Relaxed point defects in SiNaBa2Sr2S4 (I-4)

Each is one defect in a periodic cell, named by the atoms that it adds and removes. Nearby atoms may have rearranged, and its site needn't be the most stable one. Unless it was free, the lattice is the bulk crystal's, which may come from another functional.

One S vacancy (Ba16Na8S31Si8Sr16), relaxed in r2SCAN:
79
Lattice="0 0 12.4681 13.7187 0 12.4681 0 13.7187 12.4681" pbc="T T T"
Sr 1.947 0.651 4.72
Ba 3.554 3.477 7.641
S 2.065 0.697 7.685
S 0.642 4.732 7.76
S 6.26 1.976 7.858
Na 2.5 0.87 10.499
S 8.844 0.604 10.849
S 3.594 3.549 10.751
Sr 6.219 2.064 10.877
Ba 0.703 4.709 10.945
S 2.141 7.503 10.939
Sr 4.914 6.219 10.957
Si 1.173 0.356 13.311
Ba 3.319 3.378 13.878
S 4.792 6.189 13.926
Ba 9.009 0.698 13.983
S 6.217 2.109 14.009
Sr 7.503 4.898 13.984
Sr 6.274 8.805 14.015
S 0.604 4.879 14.075
Sr 2.042 7.471 14.058
S 10.175 3.588 14.191
Na 12.854 2.489 14.432
Na 0.777 11.247 14.427
Na 4.385 6.016 16.745
Na 9.354 7.717 16.75
S 3.27 3.329 16.981
Sr 0.643 4.791 17.107
S 11.739 6.254 17.092
S 1.99 7.477 17.07
S 8.977 0.627 17.169
Ba 6.159 2.144 17.198
S 13.016 2.065 17.247
S 0.691 11.658 17.241
S 4.707 13.105 17.176
Ba 10.236 3.54 17.3
Ba 3.471 10.188 17.293
Si 7.229 5.694 17.88
Si 6.528 8.022 17.897
Si 5.71 6.488 19.594
Si 8.036 7.189 19.612
Ba 10.16 10.237 20.094
Sr 13.076 1.95 20.213
Ba 11.566 6.155 20.218
Ba 2.148 7.559 20.208
S 13.085 8.988 20.229
Sr 0.639 11.768 20.207
Sr 8.926 0.633 20.29
S 7.452 11.733 20.299
Sr 4.792 13.081 20.295
S 10.411 3.261 20.426
S 3.316 10.449 20.426
Na 7.734 4.348 20.688
Na 6.001 9.351 20.675
Na 11.227 12.85 22.963
S 10.133 10.163 23.202
Sr 7.516 11.653 23.329
S 4.879 13.111 23.332
S 11.594 6.222 23.409
Sr 8.812 7.497 23.416
Ba 13.024 9.009 23.421
Ba 10.34 3.308 23.532
S 7.557 4.787 23.502
S 6.149 8.939 23.511
Ba 3.392 10.416 23.506
Si 13.372 1.167 24.062
Si 0.371 12.56 24.065
Si 12.564 13.37 25.772
Ba 10.411 10.334 26.332
S 8.932 7.55 26.391
S 7.53 11.603 26.415
Sr 11.646 6.209 26.534
Ba 4.733 13.002 26.456
S 13.115 8.826 26.552
S 10.436 10.402 29.438
Sr 13.067 8.929 29.574
Ba 7.511 11.537 29.619
Sr 11.748 13.074 29.664
S 11.653 13.016 32.62
